Relaxed surfaces of ZrNNb13 (P4/mmm)

Miller indices refer to the conventional cell with roughly a = 3.3 Å, c = 23.8 Å. A slab's termination, or an adsorbate's site, needn't be the most stable one. Unless it was free, the lattice is the bulk crystal's, which may come from another functional.

A (001) slab (1 N, 13 Nb and 1 Zr atoms), relaxed in r2SCAN with the first 8 atoms held:
15
Lattice="3.313 0 0 0 3.313 0 0 0 36.6844" pbc="T T F"
Nb 1.656 1.656 12.788
Nb 0 0 14.455
Nb 1.656 1.656 16.089
Nb 0 0 17.745
Nb 1.656 1.656 19.39
Nb 0 0 21.035
Nb 1.656 1.656 22.69
Nb 0 0 24.324
N 1.656 1.656 7.434
Zr 0 0 7.647
Nb 1.656 1.656 9.638
Nb 0 0 11.13
Nb 1.656 1.656 26.01
Nb 0 0 27.657
Nb 1.656 1.656 29.081

A (110) slab (5 N, 65 Nb and 5 Zr atoms), relaxed in r2SCAN:
75
Lattice="4.6853 0 0 0 23.7795 0 0 0 24.3706" pbc="T T F"
N 2.343 0 7.426
Nb 2.343 2.07 7.545
Nb 0 3.644 7.516
Nb 0 20.135 7.516
Nb 2.343 21.71 7.545
Zr 0 0 7.636
Nb 2.343 5.287 7.608
Nb 0 6.982 7.612
Nb 2.343 8.572 7.619
Nb 0 10.262 7.632
Nb 2.343 11.89 7.621
Nb 0 13.518 7.632
Nb 2.343 15.208 7.619
Nb 0 16.797 7.612
Nb 2.343 18.492 7.608
Nb 0 2.104 9.798
Nb 2.343 3.641 9.84
Nb 0 5.267 9.834
Nb 0 18.512 9.834
Nb 2.343 20.138 9.84
Nb 0 21.676 9.798
N 0 0 9.877
Zr 2.343 0 9.867
Nb 2.343 6.94 9.85
Nb 0 8.583 9.854
Nb 2.343 10.233 9.851
Nb 0 11.89 9.861
Nb 2.343 13.546 9.851
Nb 0 15.197 9.854
Nb 2.343 16.84 9.85
Zr 0 0 12.185
N 2.343 0 12.185
Nb 2.343 2.102 12.185
Nb 0 3.613 12.185
Nb 2.343 5.271 12.185
Nb 0 6.951 12.185
Nb 2.343 8.568 12.185
Nb 0 10.23 12.185
Nb 2.343 11.89 12.185
Nb 0 13.55 12.185
Nb 2.343 15.212 12.185
Nb 0 16.828 12.185
Nb 2.343 18.508 12.185
Nb 0 20.167 12.185
Nb 2.343 21.677 12.185
N 0 0 14.494
Zr 2.343 0 14.504
Nb 2.343 3.641 14.531
Nb 0 5.267 14.536
Nb 2.343 6.94 14.52
Nb 0 8.583 14.517
Nb 2.343 10.233 14.519
Nb 0 11.89 14.51
Nb 2.343 13.546 14.519
Nb 0 15.197 14.517
Nb 2.343 16.84 14.52
Nb 0 18.512 14.536
Nb 2.343 20.138 14.531
Nb 0 2.104 14.573
Nb 0 21.676 14.573
Zr 0 0 16.735
Nb 0 10.262 16.739
Nb 2.343 11.89 16.749
Nb 0 13.518 16.739
Nb 2.343 2.07 16.826
Nb 2.343 5.287 16.763
Nb 0 6.982 16.759
Nb 2.343 8.572 16.752
Nb 2.343 15.208 16.752
Nb 0 16.797 16.759
Nb 2.343 18.492 16.763
Nb 2.343 21.71 16.826
N 2.343 0 16.945
Nb 0 3.644 16.854
Nb 0 20.135 16.854

A (111) slab (5 N, 65 Nb and 5 Zr atoms), relaxed in r2SCAN with the first 28 atoms held:
75
Lattice="4.6853 0 0 2.3426 23.8946 0 0 0 26.4933" pbc="T T F"
Nb 2.343 19.809 11.124
Nb 4.685 21.35 11.275
Zr 2.343 23.435 11.481
N 4.685 23.435 11.481
Nb 2.343 1.626 11.686
Nb 4.685 3.167 11.838
Nb 2.343 4.803 11.999
Nb 4.685 6.462 12.163
Nb 2.343 8.088 12.323
Nb 4.685 9.736 12.485
Nb 2.343 11.373 12.647
Nb 4.685 13.01 12.808
Nb 2.343 14.658 12.97
Nb 4.685 16.284 13.13
Nb 2.343 17.943 13.294
Nb 4.685 19.58 13.455
Nb 2.343 21.121 13.607
N 2.343 23.206 13.812
Zr 4.685 23.206 13.812
Nb 4.685 1.396 14.018
Nb 2.343 2.937 14.169
Nb 4.685 4.574 14.331
Nb 2.343 6.233 14.494
Nb 4.685 7.859 14.654
Nb 2.343 9.506 14.817
Nb 4.685 11.143 14.978
Nb 2.343 12.78 15.139
Nb 4.685 14.428 15.301
Nb 2.343 8.637 7.825
Nb 4.685 7.032 7.851
Nb 4.685 10.17 7.962
Nb 2.343 11.893 8.132
Nb 4.685 13.459 8.285
Nb 2.343 15.138 8.43
Nb 4.685 16.748 8.577
Nb 2.343 18.402 8.735
Nb 4.685 20.072 8.819
Nb 2.343 21.6 8.988
N 2.343 23.674 9.078
Zr 4.685 23.659 9.272
Nb 4.685 1.826 9.353
Nb 2.343 3.357 9.471
Nb 4.685 4.977 9.72
Nb 2.343 6.644 9.763
Nb 4.685 8.318 10.068
Nb 2.343 9.964 10.192
Nb 4.685 11.602 10.327
Nb 2.343 13.273 10.49
Nb 4.685 14.906 10.65
Nb 2.343 16.534 10.803
Nb 4.685 18.205 10.95
Nb 2.343 16.061 15.456
Nb 4.685 17.725 15.638
Nb 2.343 19.342 15.783
Nb 4.685 20.867 15.972
Zr 2.343 22.971 16.111
N 4.685 22.97 16.105
Nb 2.343 1.173 16.349
Nb 4.685 2.713 16.447
Nb 2.343 4.367 16.719
Nb 4.685 6.052 16.777
Nb 2.343 7.641 16.916
Nb 4.685 9.305 17.063
Nb 2.343 10.91 17.202
Nb 4.685 12.539 17.342
Nb 2.343 14.231 17.521
Nb 4.685 15.804 17.688
Nb 2.343 17.49 17.849
Nb 4.685 19.12 18.103
Nb 2.343 20.674 18.223
Zr 4.685 22.75 18.322
N 2.343 22.726 18.531
Nb 4.685 0.918 18.58
Nb 4.685 4.021 18.681
Nb 2.343 2.413 18.753

A (107) slab (5 N, 65 Nb and 5 Zr atoms), relaxed in r2SCAN with the first 29 atoms held:
75
Lattice="3.313 0 0 0 33.2157 0 0 0 25.95" pbc="T T F"
N 1.656 13.554 11.335
Nb 1.656 9.741 12.244
Nb 0 7.476 12.349
Nb 0 2.792 12.408
Nb 1.656 5.142 12.386
Nb 1.656 0.466 12.453
Zr 0 12.398 12.52
Nb 1.656 29.006 12.52
Nb 0 31.34 12.483
Nb 0 22.003 12.633
Nb 1.656 24.329 12.588
Nb 0 26.671 12.558
Nb 0 17.319 12.692
Nb 1.656 19.653 12.655
Nb 1.656 15.054 12.797
N 1.656 11.241 13.706
Nb 1.656 7.428 14.615
Nb 0 5.163 14.72
Nb 0 0.479 14.78
Nb 1.656 2.829 14.758
Nb 1.656 31.369 14.825
Zr 0 10.085 14.892
Nb 0 24.358 14.93
Nb 1.656 26.693 14.892
Nb 0 29.027 14.855
Nb 1.656 17.34 15.027
Nb 0 19.69 15.005
Nb 1.656 22.016 14.96
Nb 0 15.006 15.064
Nb 1.656 14.412 7.471
Nb 0 12.249 7.722
Nb 1.656 5.068 7.835
Nb 0 7.407 7.767
Nb 1.656 9.722 7.756
Nb 1.656 0.397 7.885
Nb 0 2.72 7.857
Nb 0 31.277 7.936
Zr 0 17.079 7.984
Nb 1.656 19.785 8.04
Nb 0 21.981 8.041
Nb 1.656 24.298 8.046
Nb 0 26.619 8.007
Nb 1.656 28.943 7.961
N 1.656 15.821 8.955
Nb 1.656 12.075 9.851
Nb 0 5.099 10.039
Nb 1.656 7.464 10.008
Nb 0 9.799 9.96
Nb 0 0.428 10.117
Nb 1.656 2.761 10.089
Zr 0 14.685 10.139
Nb 1.656 26.646 10.237
Nb 0 28.979 10.192
Nb 1.656 31.31 10.158
Nb 0 19.656 10.28
Nb 1.656 21.961 10.318
Nb 0 24.314 10.275
Nb 1.656 17.361 10.436
Nb 1.656 12.718 15.186
N 1.656 8.987 16.071
Nb 1.656 0.461 17.034
Nb 0 2.651 17.047
Nb 1.656 4.98 17.031
Nb 0 31.373 17.049
Nb 0 26.713 17.116
Nb 1.656 29.047 17.08
Nb 1.656 19.718 17.216
Nb 0 22.055 17.19
Nb 1.656 24.393 17.157
Zr 0 7.742 17.306
Nb 0 12.641 17.343
Nb 1.656 15.058 17.277
Nb 0 17.388 17.269
Nb 1.656 10.483 17.521
N 1.656 6.682 17.972

A (111) slab (10 N, 130 Nb and 10 Zr atoms), relaxed in r2SCAN:
150
Lattice="9.3706 0 0 2.3426 23.8946 0 0 0 26.6568" pbc="T T F"
Nb 9.368 11.844 7.817
Nb 2.31 13.325 8
Nb 7.074 13.325 7.997
Nb 9.383 14.898 8.022
Nb 4.681 15.018 8.082
Nb 2.335 16.522 8.186
Nb 7.049 16.519 8.188
Nb 4.687 18.178 8.3
Nb 9.373 18.179 8.33
Nb 2.353 19.816 8.358
Nb 7.016 19.816 8.358
Nb 4.685 21.374 8.531
Nb 9.369 21.375 8.527
N 4.685 23.447 8.598
N 9.37 23.442 8.601
Zr 2.344 23.426 8.803
Zr 7.025 23.426 8.804
Nb 2.34 1.602 8.907
Nb 7.028 1.6 8.912
Nb 4.68 3.161 9.018
Nb 9.371 3.166 9.016
Nb 2.337 4.813 9.253
Nb 7.029 4.809 9.252
Nb 4.685 6.484 9.366
Nb 9.37 6.491 9.367
Nb 6.988 8.048 9.465
Nb 2.386 8.073 9.479
Nb 4.694 9.685 9.599
Nb 9.359 9.758 9.677
Nb 2.31 11.321 9.838
Nb 7.059 11.309 9.832
Nb 4.692 12.939 9.998
Nb 9.369 13.023 10.153
Nb 2.35 14.631 10.305
Nb 7.03 14.643 10.294
Nb 4.687 16.271 10.436
Nb 9.376 16.286 10.42
Nb 2.351 17.958 10.532
Nb 7.024 17.964 10.531
Nb 4.684 19.583 10.673
Nb 9.373 19.583 10.67
Nb 2.345 21.125 10.762
Nb 7.025 21.124 10.763
N 2.342 23.212 11.033
Zr 4.684 23.211 11.029
N 7.027 23.211 11.033
Zr 9.371 23.209 11.027
Nb 4.684 1.416 11.158
Nb 9.37 1.418 11.159
Nb 2.34 2.947 11.332
Nb 7.027 2.94 11.327
Nb 9.365 4.573 11.446
Nb 4.687 4.565 11.451
Nb 2.345 6.248 11.602
Nb 7.024 6.244 11.606
Nb 9.367 7.895 11.734
Nb 4.688 7.87 11.754
Nb 2.376 9.518 11.91
Nb 6.993 9.514 11.931
Nb 4.692 11.154 12.12
Nb 9.361 11.162 12.214
Nb 2.379 12.766 12.432
Nb 6.994 12.775 12.425
Nb 4.684 14.406 12.615
Nb 9.378 14.404 12.606
Nb 2.342 16.026 12.737
Nb 7.033 16.033 12.725
Nb 4.686 17.704 12.86
Nb 9.372 17.706 12.87
Nb 2.343 19.35 12.996
Nb 7.029 19.357 12.996
Nb 4.684 20.876 13.131
Nb 9.372 20.879 13.128
Zr 2.343 22.976 13.328
N 4.686 22.975 13.329
Zr 7.028 22.976 13.328
N 9.37 22.977 13.328
Nb 2.341 1.178 13.529
Nb 7.029 1.181 13.526
Nb 4.684 2.7 13.661
Nb 9.37 2.707 13.66
Nb 2.342 4.351 13.786
Nb 7.027 4.353 13.796
Nb 4.681 6.025 13.932
Nb 9.371 6.031 13.92
Nb 7.029 7.652 14.042
Nb 2.335 7.653 14.051
Nb 4.719 9.282 14.232
Nb 9.335 9.291 14.225
Nb 2.353 10.895 14.442
Nb 7.021 10.903 14.537
Nb 4.72 12.544 14.726
Nb 9.337 12.539 14.747
Nb 2.346 14.162 14.923
Nb 7.026 14.187 14.903
Nb 4.689 15.813 15.051
Nb 9.369 15.809 15.055
Nb 2.349 17.484 15.211
Nb 7.027 17.492 15.206
Nb 4.686 19.117 15.33
Nb 9.373 19.11 15.325
Nb 2.343 20.639 15.497
Nb 7.03 20.641 15.499
N 2.343 22.74 15.624
Zr 4.685 22.742 15.63
N 7.029 22.741 15.624
Zr 9.372 22.741 15.628
Nb 4.688 0.933 15.894
Nb 9.368 0.932 15.895
Nb 2.341 2.474 15.986
Nb 7.029 2.474 15.984
Nb 4.69 4.093 16.125
Nb 9.362 4.099 16.125
Nb 2.337 5.771 16.237
Nb 7.026 5.786 16.221
Nb 4.683 7.414 16.363
Nb 9.363 7.426 16.352
Nb 2.344 9.035 16.504
Nb 7.021 9.118 16.658
Nb 4.654 10.748 16.825
Nb 9.403 10.736 16.818
Nb 2.354 12.299 16.98
Nb 7.02 12.373 17.057
Nb 4.725 14.009 17.192
Nb 9.327 13.984 17.178
Nb 2.344 15.567 17.29
Nb 7.029 15.574 17.291
Nb 4.684 17.248 17.404
Nb 9.377 17.244 17.404
Nb 2.343 18.891 17.64
Nb 7.033 18.896 17.638
Nb 4.685 20.458 17.745
Nb 9.373 20.455 17.75
Zr 2.342 22.526 17.853
Zr 7.03 22.526 17.853
Nb 2.344 0.682 18.129
Nb 7.028 0.683 18.126
N 4.686 22.509 18.056
N 9.371 22.504 18.059
Nb 4.697 2.241 18.299
Nb 9.36 2.241 18.299
Nb 2.34 3.878 18.327
Nb 7.026 3.879 18.357
Nb 4.664 5.538 18.469
Nb 9.378 5.535 18.47
Nb 7.032 7.039 18.574
Nb 2.33 7.159 18.635
Nb 4.64 8.732 18.659
Nb 9.403 8.732 18.657
Nb 2.345 10.213 18.84
